Relaxed surfaces of NiTe3O8 (Ia-3)

Miller indices refer to the conventional cell with roughly a = 10.6 Å. A slab's termination, or an adsorbate's site, needn't be the most stable one. Unless it was free, the lattice is the bulk crystal's, which may come from another functional.

A (110) slab (8 Ni, 64 O and 24 Te atoms), relaxed in r2SCAN+rVV10 with the first 37 atoms held:
96
Lattice="9.2475 0 0 -3.0825 8.7186 0 0 0 29.1981" pbc="T T F"
O -0.542 8.291 11.357
O 1.081 1.529 12.032
O 5.623 0.913 12.197
O 6.441 3.352 12.36
Te 2.874 7.776 12.538
O -0.276 5.866 12.648
Te 2.874 0.795 12.793
Te 5.957 5.155 12.793
O 5.623 8.234 12.938
Te 0.208 3.122 13.048
O 4.096 5.011 13.226
O 2.069 3.426 13.389
O 1.081 8.068 13.554
O 1.832 0.073 14.229
O -0.276 1.846 14.392
Te 0.208 6.392 14.426
O 2.069 5.945 14.518
Ni 0 0 14.681
O -0.162 4.359 14.681
Ni 3.082 4.359 14.681
O 6.327 4.359 14.681
O 4.096 2.774 14.843
Te 5.957 2.327 14.935
O 6.441 6.873 14.969
O 4.333 8.646 15.132
O 5.084 0.65 15.807
O 4.096 5.293 15.972
O 2.069 3.708 16.135
Te 5.957 5.596 16.313
O 0.542 0.485 16.423
Te 0.208 3.564 16.568
Te 3.291 7.923 16.568
O 6.441 2.853 16.713
Te 3.291 0.943 16.823
O -0.276 5.366 17.001
O 0.542 7.806 17.164
O 5.084 7.189 17.329
O 3.278 0.187 6.987
Te -0.292 7.083 7.345
O 3.342 3.143 7.402
O 0.967 4.314 7.369
O -2.183 7.363 7.488
Ni 2.653 4.828 7.721
O 2.193 6.628 7.713
O 1.12 1.337 8.082
O 4.641 7.705 8.149
O -1.251 5.003 8.2
Ni 6.153 8.714 8.175
Te 3.009 1.589 8.452
Te 0.073 3.664 8.918
Te 6.35 5.235 9.246
O 3.561 5.309 9.211
O 0.082 7.383 9.179
Te 3.096 7.555 9.178
O 5.642 0.6 9.308
O 6.606 3.369 9.583
O 2.012 3.066 9.712
O 0.483 4.899 10.336
O -1.899 6.16 10.621
O 4.273 2.616 10.762
Ni -0.075 6.57 10.847
Ni 6.108 2.156 10.883
Te 3.23 4.207 10.875
O 4.183 7.712 10.869
O 7.966 1.675 10.967
O 5.082 5.166 10.994
O 1.856 6.979 11.023
Te 9.065 0.15 11.164
O 6.979 0.48 17.88
Te 9.005 0.096 18.154
O 4.497 1.884 18.182
Ni -0.261 6.608 18.352
Ni 6.23 2.428 18.471
O 1.209 3.697 18.473
Te 3.05 4.313 18.511
O 2.372 0.911 18.731
O 8.044 2.849 18.771
O -2.124 7.303 18.894
O 5.568 4.85 19.067
O 2.529 6.039 19.099
O -0.843 5.447 19.697
O 1.547 8.285 19.691
Te 3.725 1.377 20.027
O 3.208 3.277 20.144
O 4.675 7.451 20.085
Te 6.463 5.97 20.21
O 5.648 2.072 20.27
Te -0.312 3.535 20.288
Te 2.9 7.322 20.665
O 8.469 1.583 21.185
O 7.285 3.809 21.313
O 3.129 0.965 21.641
O 2.419 6.093 21.848
O 6.237 0.054 21.939
Te 6.765 1.906 21.867
O 6.2 2.373 23.472

A (100) slab (8 Ni, 64 O and 24 Te atoms), relaxed in r2SCAN+rVV10:
96
Lattice="10.678 0 0 0 10.678 0 0 0 24.938" pbc="T T F"
Te 5.55 2.437 7.626
Te 0.211 8.241 7.626
O 7.351 1.933 7.846
O 2.012 8.745 7.846
O 3.177 3.128 7.88
Te 2.404 4.916 7.867
Te 7.743 5.762 7.867
O 8.516 7.55 7.88
O 5.893 4.166 8.465
O 0.554 6.512 8.465
O 9.104 4.829 8.721
O 3.765 5.849 8.721
O 1.475 1.092 8.76
O 6.814 9.586 8.76
O 4.853 1.253 8.883
O 10.192 9.425 8.883
O 9.611 1.25 9.102
O 4.272 9.428 9.102
O 1.284 4.073 9.195
O 6.623 6.605 9.195
Te 8.154 2.194 9.767
Te 2.475 2.441 9.804
Te 7.814 8.238 9.804
Te 2.815 8.484 9.767
Ni 0.254 0.242 9.912
Ni 5.126 5.179 9.91
Ni 10.466 5.499 9.91
Ni 5.593 10.436 9.912
O 4 3.816 10.405
O 9.339 6.862 10.405
O 6.961 0.866 10.544
O 1.622 9.812 10.544
O 0.822 1.588 11.024
O 6.459 4.497 10.987
O 1.12 6.181 10.987
O 6.161 9.09 11.024
O 9.877 4.238 11.159
O 4.538 6.44 11.159
O 4.461 0.528 11.284
O 9.8 10.15 11.284
O 8.9 1.939 11.692
O 3.561 8.739 11.692
O 1.791 3.557 11.76
O 7.13 7.121 11.76
Te 0.015 2.956 12.343
Te 5.354 7.722 12.343
Te 7.548 5.216 12.381
Te 2.209 5.462 12.381
Te 8.469 0.123 12.557
Te 5.324 2.383 12.595
Te 10.663 8.295 12.595
Te 3.13 10.555 12.557
O 3.548 1.782 13.179
O 7.117 3.4 13.246
O 1.778 7.278 13.246
O 8.887 8.896 13.179
O 0.878 4.811 13.654
O 6.217 5.867 13.654
O 6.141 1.101 13.779
O 0.801 9.577 13.779
O 4.517 3.751 13.914
O 9.856 6.927 13.914
O 9.558 0.842 13.952
O 4.219 9.836 13.952
O 9.056 4.473 14.394
O 3.717 6.205 14.394
O 1.339 1.523 14.534
O 6.678 9.155 14.534
Ni 0.213 0.16 15.028
Ni 5.085 5.097 15.026
Ni 10.424 5.581 15.026
Ni 5.552 10.518 15.028
Te 2.864 2.899 15.134
Te 8.203 7.78 15.134
Te 7.863 3.145 15.171
Te 2.524 7.533 15.171
O 4.055 1.266 15.743
O 9.394 9.412 15.743
O 6.406 4.089 15.836
O 1.067 6.589 15.836
O 0.486 4.086 16.055
O 5.825 6.592 16.055
O 6.913 0.51 16.217
O 3.864 4.247 16.178
O 9.203 6.431 16.178
O 1.574 10.168 16.217
O 10.124 1.173 16.473
O 4.785 9.505 16.473
Te 2.935 0.423 17.071
O 2.162 2.211 17.058
O 8.666 3.406 17.092
O 3.327 7.272 17.092
O 7.501 8.467 17.058
Te 8.274 10.255 17.071
Te 10.467 2.902 17.312
Te 5.128 7.776 17.312

A (110) slab (8 Ni, 64 O and 24 Te atoms), relaxed in r2SCAN+rVV10 with the first 49 atoms held:
96
Lattice="9.2475 0 0 -3.0825 8.7186 0 0 0 30.8308" pbc="T T F"
O 2.001 2.83 11.411
O 0.542 4.787 12.086
O -1.832 6.184 12.249
Te 3.291 4.212 12.283
O 4.333 2.607 12.375
Ni 6.165 2.18 12.538
O 5.084 5.238 12.538
Ni 0 6.539 12.538
O 4.164 7.84 12.538
O 7.997 1.752 12.701
Te 9.039 0.147 12.793
O 1.832 6.894 12.826
O -0.542 8.291 12.989
O 1.081 1.529 13.664
O 5.623 0.913 13.829
O 6.441 3.352 13.992
Te 2.874 7.776 14.171
O -0.276 5.866 14.281
Te 2.874 0.795 14.426
Te 5.957 5.155 14.426
O 5.623 8.234 14.57
Te 0.208 3.122 14.681
O 4.096 5.011 14.859
O 2.069 3.426 15.022
O 1.081 8.068 15.187
O 1.832 0.073 15.862
O -0.276 1.846 16.025
Te 0.208 6.392 16.058
O 2.069 5.945 16.15
Ni 0 0 16.313
O -0.162 4.359 16.313
Ni 3.082 4.359 16.313
O 6.327 4.359 16.313
O 4.096 2.774 16.476
Te 5.957 2.327 16.568
O 6.441 6.873 16.602
O 4.333 8.646 16.765
O 5.084 0.65 17.44
O 4.096 5.293 17.605
O 2.069 3.708 17.767
Te 5.957 5.596 17.946
O 0.542 0.485 18.056
Te 0.208 3.564 18.201
Te 3.291 7.923 18.201
O 6.441 2.853 18.346
Te 3.291 0.943 18.456
O -0.276 5.366 18.634
O 0.542 7.806 18.797
O 5.084 7.189 18.962
Te 3.747 7.594 7.304
O 5.484 8.237 7.531
O 3.716 5.865 8.041
O 2.164 0.055 8.586
O 2.701 8.446 8.617
O 2.829 2.621 8.825
Ni 2.987 4.382 8.898
Te -0.402 6.751 8.998
Ni -2.799 8.637 9.098
O -2.301 6.853 9.211
O 1.229 4.634 9.278
O -1.104 4.96 9.803
Te 2.785 1.304 10.206
O 5.012 8.329 10.206
O 0.904 0.944 10.431
O 3.846 4.713 10.491
Te 0.192 3.651 10.607
O 0.239 7.264 10.687
Te 3.22 8.015 10.67
Te 6.352 5.259 10.936
O 5.785 1.04 11.077
O 6.782 3.441 11.297
O 6.863 0.475 19.559
Te -2.977 8.577 19.812
O 1.969 0.837 20.044
O 4.259 1.615 20.039
O 1.304 3.532 20.014
O -1.914 6.905 20.002
Ni 6.384 2.19 20.083
Ni -0.048 6.533 20.151
O 1.883 6.328 20.325
O 8.363 2.341 20.641
O 5.948 4.01 20.566
Te 2.945 4.851 20.661
O -0.571 4.986 21.483
O 0.055 7.754 21.619
Te 3.086 0.905 21.668
Te 0.349 3.301 21.679
Te 6.237 5.356 21.807
O 4.358 5.85 21.753
O 6.143 1.529 21.902
O 1.273 1.68 22.279
O 2.016 4.242 22.283
Te 6.785 2.39 23.396
O -0.681 3.008 23.396
O 5.955 4.075 23.364
O 6.443 1.53 24.901

A (301) slab (16 Ni, 128 O and 48 Te atoms), relaxed in r2SCAN+rVV10 with the first 71 atoms held:
192
Lattice="10.678 0 0 5.339 16.8835 0 0 0 27.7501" pbc="T T F"
Te 7.648 12.663 11.537
Te 12.987 12.663 11.537
O 4.222 0.589 11.747
O 1.348 2.524 11.718
Te 8.009 4.563 11.651
O 6.048 8.385 11.747
O 7.212 10.634 11.7
O 14.144 16.203 11.877
Te 5.339 15.309 12.039
O 12.026 8.037 12.061
O 9.561 1.935 12.195
O 6.048 2.613 12.178
Ni 5.339 6.753 12.381
Ni 10.678 6.753 12.381
O 4.63 10.893 12.583
O 11.795 11.572 12.566
O 9.33 5.469 12.7
Te 10.678 15.081 12.723
O 12.551 14.188 12.884
O 4.63 5.122 13.014
O 9.33 10.983 13.043
O 6.456 12.917 13.015
O 3.466 2.873 13.062
Te 13.348 8.944 13.111
Te 3.03 0.844 13.225
Te 8.369 0.844 13.225
Te 8.009 9.628 13.339
O 11.795 5.655 13.435
O 3.991 7.589 13.407
O 9.969 13.45 13.435
O 8.805 15.699 13.388
O 7.212 4.384 13.565
Te 5.339 3.491 13.727
O 14.67 13.102 13.75
O 6.456 7 13.883
O 9.969 7.679 13.867
Ni 5.339 11.818 14.069
Ni 10.678 11.818 14.069
O 11.387 15.958 14.271
O 14.9 16.637 14.255
Te 10.678 3.263 14.411
O 6.687 10.534 14.389
O 8.805 2.369 14.573
O 4.222 1.099 14.703
O 12.551 7.938 14.75
O 11.387 10.187 14.703
O 6.687 16.048 14.731
Te 13.348 14.009 14.799
Te 2.309 5.909 14.913
Te 7.648 5.909 14.913
Te 8.009 14.693 15.027
O 0.709 1.632 15.124
O 1.873 3.88 15.077
O 4.222 10.72 15.123
O 12.026 12.654 15.095
O 8.805 9.449 15.254
O 6.687 1.284 15.438
Te 10.678 8.556 15.415
O 9.561 12.065 15.572
O 6.048 12.744 15.555
Ni 0 0 15.757
Ni 5.339 0 15.757
O 6.456 4.818 15.943
O 9.969 4.14 15.96
Te 5.339 8.328 16.1
O 9.33 15.599 16.077
O 7.212 7.434 16.261
O 3.991 4.229 16.42
O 11.795 6.164 16.392
O 14.144 13.003 16.438
O 15.308 15.252 16.391
O 11.248 3.414 7.252
O 8.387 3.136 7.442
O 12.375 7.349 7.501
O 5.628 12.74 7.52
O 8.781 15.902 7.712
Te 10.467 16.768 7.67
Ni 10.712 7.786 7.936
Te 7.132 11.678 8.016
O 11.567 12.526 7.958
O 7.45 0.422 8.132
Te 1.981 2.704 8.126
O 8.859 12.583 8.115
O 8.996 7.651 8.187
Te 13.157 11.565 8.201
O 4.16 6.901 8.255
Ni 5.223 8.451 8.329
O 3.584 9.342 8.37
O 14.304 14.79 8.418
O 6.404 9.882 8.504
O 11.346 15.247 8.466
O 6.5 7.119 8.667
O 6.368 14.964 8.664
Te 8.205 2.044 8.833
O 11.44 9.165 8.859
Ni 5.038 13.688 9.038
O 4.654 0.981 9.104
Te 2.549 7.884 9.114
Ni 10.344 13.339 9.069
O 1.238 1.422 9.28
Te 10.46 5.047 9.297
O 14.466 12.369 9.336
O 1.871 4.176 9.423
Te 5.383 5.762 9.43
O 8.949 9.822 9.606
Te 7.845 15.683 9.562
Te 13.018 15.733 9.648
O 9.387 0.849 9.7
O 6.719 2.717 9.75
O 6.544 12.414 9.846
O 9.862 3.27 9.948
O 8.649 5.574 9.947
Te 8.254 7.993 9.89
O 12.536 11.067 9.986
O 9.178 14.35 10.034
O 10.076 12.004 10.275
O 4.057 3.148 10.39
O 12.005 13.862 10.379
Te 10.64 10.196 10.48
O 6.592 0.219 10.739
Ni 5.379 1.667 10.703
Ni 10.713 1.673 10.705
O 15.176 14.259 10.704
O 4.323 6.549 10.805
O 11.275 5.751 10.869
Te 5.205 9.954 11.047
O 3.426 9.162 11.22
O 0.744 0.055 11.343
O 6.589 5.856 11.28
O 9.647 7.865 11.257
O 7.105 14.641 11.281
Te 2.667 3.898 11.419
Te 7.914 2.318 16.409
Te 8.228 11.045 16.512
Te 13.654 10.903 16.59
Te 2.868 2.749 16.655
O 9.365 0.992 16.832
O 3.563 9.004 16.842
O 11.938 15.85 16.827
O 4.603 6.741 16.881
Te 5.27 13.596 17.081
O 7.205 14.637 17.09
O 4.824 1.309 17.257
Ni 10.57 5.13 17.397
O 9.34 6.555 17.434
O 0.921 0.218 17.49
Ni 5.307 5.128 17.489
O 6.254 9.267 17.475
O 9.124 9.678 17.658
O 1.416 3.754 17.776
O 8.877 12.35 18.006
O 6.154 3.615 18.212
Te 8.154 8.001 18.245
O 12.234 9.383 18.23
O 4.183 11.187 18.208
Te 10.723 13.325 18.212
O 7.309 1.289 18.266
O 9.234 4.028 18.357
O 6.585 5.99 18.555
Te 2.799 7.972 18.647
O 11.604 11.716 18.632
Te 12.543 16.101 18.555
Te 10.234 0.882 18.731
O 3.358 2.681 18.719
O 6.932 11.258 18.689
Te 7.335 15.701 18.756
O 8.912 16.484 18.93
Te 5.435 1.854 18.958
O 3.736 5.348 19.027
O 12.465 14.29 18.975
O 14.407 16.23 19.026
O 11.345 5.709 19.112
Ni 5.725 9.958 19.079
Ni 10.795 10.095 19.135
Te 7.791 4.733 19.337
Te 2.344 4.237 19.446
O 9.988 8.368 19.532
O 4.232 8.782 19.528
O 7.063 8.842 19.694
O 7.051 14.166 19.689
O 11.362 16.716 19.803
O 9.832 13.584 19.859
O 6.129 16.766 19.895
Te 8.266 12.164 19.954
O 14.913 13.426 20.027
Te 14.336 11.739 20.128
O 8.68 6.166 20.172
O 9.527 10.802 20.223
O 12.49 7.742 20.442
Te 10.744 6.934 20.504
O 7.41 3.56 20.637
O 5.29 10.881 20.602

A (321) slab (16 Ni, 128 O and 48 Te atoms), relaxed in r2SCAN+rVV10 with the first 64 atoms held:
192
Lattice="9.2475 0 0 -3.0825 23.0672 0 0 0 25.6713" pbc="T T F"
Te 6.373 2.338 10.757
O -1.014 18.745 10.894
Te -0.208 13.315 10.95
O 3.359 19.77 11.017
O -1.081 22.403 10.992
O 3.359 1.713 11.127
O 4.333 6.117 11.273
Te 2.874 11.589 11.278
O 5.623 12.153 11.506
Ni 6.165 5.767 11.567
Ni 0 17.3 11.567
O 3.244 17.3 11.567
O 6.003 17.3 11.567
O 3.625 22.448 11.628
O 7.997 5.416 11.861
Te -2.874 23.012 11.856
O -0.276 9.82 12.007
O 1.081 12.198 12.143
O 5.889 14.831 12.117
O 1.014 15.856 12.24
Te 0.208 21.286 12.184
Te 5.957 9.196 12.377
Te -0.208 3.93 12.473
O -1.25 13.102 12.544
Te 2.874 15.463 12.473
O 1.014 18.605 12.482
O 7.246 2.877 12.568
O 6.441 7.351 12.558
Te 2.874 19.004 12.705
O 1.25 1.218 12.838
O 2.54 3.451 12.847
O 1.081 5.521 12.845
O 4.096 9.202 12.834
O -2.54 21.37 12.786
Ni 3.082 1.648 12.994
Ni 6.165 13.181 12.994
O 2.001 20.842 13.144
O 0.542 22.912 13.141
O 4.915 2.077 13.151
O 5.623 4.992 13.202
O -1.014 17.161 13.155
Te 0.208 7.359 13.283
O 8.166 0.419 13.42
O 4.333 13.261 13.444
O 5.889 19.012 13.431
O 2.069 7.757 13.506
Te 0.208 10.899 13.515
Te 3.291 22.433 13.515
Te 6.373 17.167 13.611
O 2.069 10.507 13.748
Te 2.874 5.077 13.804
O 2.001 14.165 13.846
O 6.441 11.532 13.871
O 3.359 16.542 13.981
Te 5.957 3.351 14.132
O 4.333 20.946 14.127
O 8.705 3.914 14.36
O -0.162 9.062 14.421
Ni 3.082 9.062 14.421
O 6.327 9.062 14.421
Ni 6.165 20.596 14.421
O 6.707 14.21 14.482
Te 0.208 14.773 14.71
O -1.25 20.245 14.715
O 4.503 21.996 7.009
O 3.525 14.728 7.117
O 4.515 15.46 7.076
O 6.566 20.022 7.125
O 4.989 10.812 7.326
Te 6.647 0.55 7.5
O 1.376 7.204 7.468
O 0.188 19.304 7.451
O 0.709 22.27 7.504
O 8.291 1.434 7.686
O 1.957 16.984 7.706
O -1.206 17.245 7.731
Ni 2.944 6.452 7.786
O 2.621 12.496 7.839
O 8.004 7.606 7.916
Te 3.258 10.744 7.916
Te 6.214 21.687 7.969
Ni -1.519 18.94 8.121
O 8.183 4.153 8.24
O 3.804 4.967 8.284
Te 0.337 16.139 8.348
O 0.192 9.963 8.359
Te 6.375 4.547 8.451
Te 0.715 20.767 8.498
O 3.135 2.549 8.634
O 5.985 2.641 8.697
O 1.287 14.497 8.661
O 2.559 20.361 8.651
Ni -0.053 2.63 8.796
O 3.706 7.69 8.769
Ni 3.083 14.013 8.799
Te 0.213 6.783 8.932
Te 6.441 8.284 8.896
O 4.924 13.637 9.069
O 6.213 18.373 9.118
O -1.154 20.616 9.09
O 6.231 0.02 9.265
O 0.932 1.152 9.375
Te 2.978 17.422 9.395
Te 2.795 0.874 9.52
O 1.019 3.901 9.601
Te 5.956 12.143 9.589
O 5.32 21.247 9.577
O 4.118 11.073 9.712
O 3.479 15.638 9.677
Te 2.892 4.14 9.849
O 6.61 6.493 9.775
O 7.263 13.791 9.901
O 1.033 17.315 9.917
O 7.442 9.416 10.024
O -0.624 11.719 10.03
O 2.095 6.092 10.146
Ni 0.01 9.952 10.078
Ni 3.216 21.383 10.125
O 0.528 8.177 10.177
O 1.824 10.396 10.193
O 8.198 2.37 10.415
Te 6.358 15.509 10.369
O 6.014 4.273 10.456
O 2.598 13.277 10.489
O 1.219 21.412 10.465
O 5.142 8.629 10.563
O -1.022 16.009 10.608
Te 3.3 7.616 10.677
Te 6.4 19.143 10.829
O 2.885 1.526 14.889
O -0.434 6.6 14.938
O 4.135 3.912 14.973
Te 3.295 13.145 15.046
Te 8.917 1.402 15.059
O 4.032 7.63 15.177
Te 5.902 7.326 15.352
O 0.429 13.036 15.42
Te -0.29 18.808 15.43
O 1.862 5.103 15.543
O 4.066 10.326 15.461
O 7.163 1.403 15.619
Te 5.952 10.851 15.595
O 2.489 18.274 15.633
Ni -0.206 4.945 15.85
O 3.806 14.774 15.902
O 1.315 15.88 15.892
Ni 3.122 16.476 15.857
O 1.942 9.031 15.996
O 5.031 17.287 15.956
O -2.888 22.792 16.018
O 5.073 12.604 16.083
O -1.104 15.279 16.228
O 5.643 20.093 16.205
Te 3.097 2.702 16.37
O -0.568 10.637 16.45
Te 6.398 14.223 16.405
Te 2.797 19.968 16.385
O 6.999 4.714 16.503
Te -0.108 8.836 16.498
Te -0.009 22.471 16.471
O -1.63 18.147 16.584
O 0.757 19.989 16.651
O 0.122 2.993 16.757
O 6.424 8.2 16.883
O 7.43 12.727 16.989
O 1.831 22.554 16.963
O 4.999 2.55 17.079
O 4.449 5.459 17.145
Ni -0.025 12.344 17.114
O 1.821 11.749 17.316
Te 5.634 18.485 17.25
Ni 6.122 0.915 17.433
O 2.786 1.084 17.393
O 0.257 5.86 17.361
Te 2.185 5.844 17.488
Te 2.568 10.084 17.548
Te 5.775 4.319 17.817
O 3.339 16.436 17.774
O -1.145 21.728 17.814
Te 6.018 22.177 17.846
O 4.162 22.61 17.801
O 3.738 19.289 17.865
O 0.476 13.806 18.048
Te -0.184 15.594 18.102
O 1.023 9.219 18.256
O 7.146 2.251 18.368
O 2.241 4.301 18.46
Te -0.274 2.638 18.559
O 2.416 16.89 18.645
O 0.339 0.845 18.691
O -1.816 15.334 18.856
O 1.816 15.884 19.326

A (321) slab (16 Ni, 128 O and 48 Te atoms), relaxed in r2SCAN+rVV10 with the first 64 atoms held:
192
Lattice="9.2475 0 0 -3.0825 23.0672 0 0 0 25.6713" pbc="T T F"
Te 6.373 2.338 10.757
O -1.014 18.745 10.894
Te -0.208 13.315 10.95
O 3.359 19.77 11.017
O -1.081 22.403 10.992
O 3.359 1.713 11.127
O 4.333 6.117 11.273
Te 2.874 11.589 11.278
O 5.623 12.153 11.506
Ni 6.165 5.767 11.567
Ni 0 17.3 11.567
O 3.244 17.3 11.567
O 6.003 17.3 11.567
O 3.625 22.448 11.628
O 7.997 5.416 11.861
Te -2.874 23.012 11.856
O -0.276 9.82 12.007
O 1.081 12.198 12.143
O 5.889 14.831 12.117
O 1.014 15.856 12.24
Te 0.208 21.286 12.184
Te 5.957 9.196 12.377
Te -0.208 3.93 12.473
O -1.25 13.102 12.544
Te 2.874 15.463 12.473
O 1.014 18.605 12.482
O 7.246 2.877 12.568
O 6.441 7.351 12.558
Te 2.874 19.004 12.705
O 1.25 1.218 12.838
O 2.54 3.451 12.847
O 1.081 5.521 12.845
O 4.096 9.202 12.834
O -2.54 21.37 12.786
Ni 3.082 1.648 12.994
Ni 6.165 13.181 12.994
O 2.001 20.842 13.144
O 0.542 22.912 13.141
O 4.915 2.077 13.151
O 5.623 4.992 13.202
O -1.014 17.161 13.155
Te 0.208 7.359 13.283
O 8.166 0.419 13.42
O 4.333 13.261 13.444
O 5.889 19.012 13.431
O 2.069 7.757 13.506
Te 0.208 10.899 13.515
Te 3.291 22.433 13.515
Te 6.373 17.167 13.611
O 2.069 10.507 13.748
Te 2.874 5.077 13.804
O 2.001 14.165 13.846
O 6.441 11.532 13.871
O 3.359 16.542 13.981
Te 5.957 3.351 14.132
O 4.333 20.946 14.127
O 8.705 3.914 14.36
O -0.162 9.062 14.421
Ni 3.082 9.062 14.421
O 6.327 9.062 14.421
Ni 6.165 20.596 14.421
O 6.707 14.21 14.482
Te 0.208 14.773 14.71
O -1.25 20.245 14.715
O 4.498 22.001 7
O 3.522 14.718 7.113
O 4.508 15.457 7.067
O 6.547 20.022 7.121
O 4.988 10.814 7.322
O 0.196 19.307 7.449
Te 6.645 0.556 7.499
O 1.373 7.201 7.467
O 0.717 22.274 7.509
O 8.293 1.435 7.683
O 1.956 16.984 7.701
O -1.201 17.247 7.727
Ni 2.943 6.454 7.783
O 2.617 12.493 7.841
O 8.002 7.602 7.912
Te 3.26 10.744 7.916
Te 6.204 21.683 7.963
Ni -1.51 18.943 8.12
O 8.188 4.154 8.235
O 3.796 4.965 8.279
Te 0.331 16.135 8.338
Te 6.38 4.545 8.45
O 0.197 9.963 8.362
Te 0.718 20.769 8.499
O 3.135 2.549 8.635
O 5.987 2.639 8.694
O 1.29 14.497 8.659
O 2.562 20.362 8.652
Ni -0.052 2.63 8.796
O 3.708 7.688 8.768
Ni 3.083 14.012 8.799
Te 0.21 6.782 8.933
Te 6.441 8.281 8.896
O 4.926 13.636 9.068
O 6.218 18.371 9.118
O -1.15 20.619 9.084
O 6.231 0.022 9.263
O 0.93 1.153 9.377
Te 2.971 17.421 9.389
Te 2.793 0.874 9.52
O 1.018 3.899 9.61
Te 5.958 12.144 9.589
O 5.305 21.243 9.573
O 4.118 11.072 9.712
O 3.48 15.638 9.673
Te 2.891 4.141 9.848
O 6.611 6.493 9.777
O 7.263 13.788 9.903
O 1.03 17.311 9.913
O 7.442 9.416 10.019
O -0.624 11.718 10.03
O 2.095 6.093 10.146
Ni 0.01 9.951 10.078
Ni 3.222 21.383 10.122
O 0.527 8.177 10.177
O 1.824 10.394 10.196
O 8.198 2.366 10.415
Te 6.358 15.508 10.371
O 6.016 4.27 10.451
O 2.6 13.278 10.492
O 1.218 21.416 10.467
O 5.142 8.628 10.56
O -1.024 16.01 10.606
Te 3.301 7.616 10.678
Te 6.4 19.141 10.826
O 2.887 1.529 14.892
O -0.427 6.605 14.943
O 4.139 3.916 14.975
Te 3.282 13.127 15.036
Te 8.927 1.401 15.057
O 4.028 7.63 15.182
Te 5.898 7.323 15.348
O 0.434 13.053 15.441
Te -0.25 18.827 15.415
O 1.861 5.092 15.547
O 4.065 10.325 15.459
O 7.175 1.392 15.624
Te 5.949 10.843 15.592
O 2.519 18.273 15.635
Ni 3.114 16.468 15.841
Ni -0.207 4.945 15.85
O 3.785 14.762 15.892
O 1.283 15.895 15.902
O 1.926 9.041 16.006
O 5.127 17.301 15.953
O -2.864 22.798 16.016
O 5.057 12.599 16.079
O -1.113 15.286 16.238
O 5.682 20.105 16.206
Te 3.114 2.699 16.375
O -0.583 10.633 16.447
Te 6.357 14.212 16.396
Te 2.852 19.963 16.386
O 7.012 4.711 16.492
Te -0.119 8.831 16.495
Te 0.022 22.467 16.462
O -1.536 18.174 16.635
O 0.799 20.01 16.626
O 0.138 2.979 16.758
O 6.426 8.193 16.88
O 1.865 22.559 16.945
O 7.399 12.724 16.988
O 5.021 2.551 17.077
Ni -0.056 12.326 17.137
O 4.46 5.455 17.158
Te 5.715 18.49 17.248
O 1.788 11.75 17.347
Ni 6.152 0.915 17.426
O 2.818 1.075 17.394
O 0.253 5.856 17.364
Te 2.181 5.838 17.485
Te 2.541 10.084 17.567
O 3.298 16.396 17.735
Te 5.795 4.321 17.815
O -1.119 21.722 17.802
Te 6.049 22.174 17.841
O 4.191 22.61 17.803
O 3.796 19.277 17.859
O 0.398 13.787 18.118
Te -0.262 15.558 18.076
O 1.004 9.211 18.273
O 7.168 2.245 18.373
O 2.236 4.301 18.465
Te -0.25 2.63 18.562
O 2.43 17.037 18.57
O 0.368 0.838 18.696
O -1.937 15.398 18.766
O 1.81 16.206 19.376
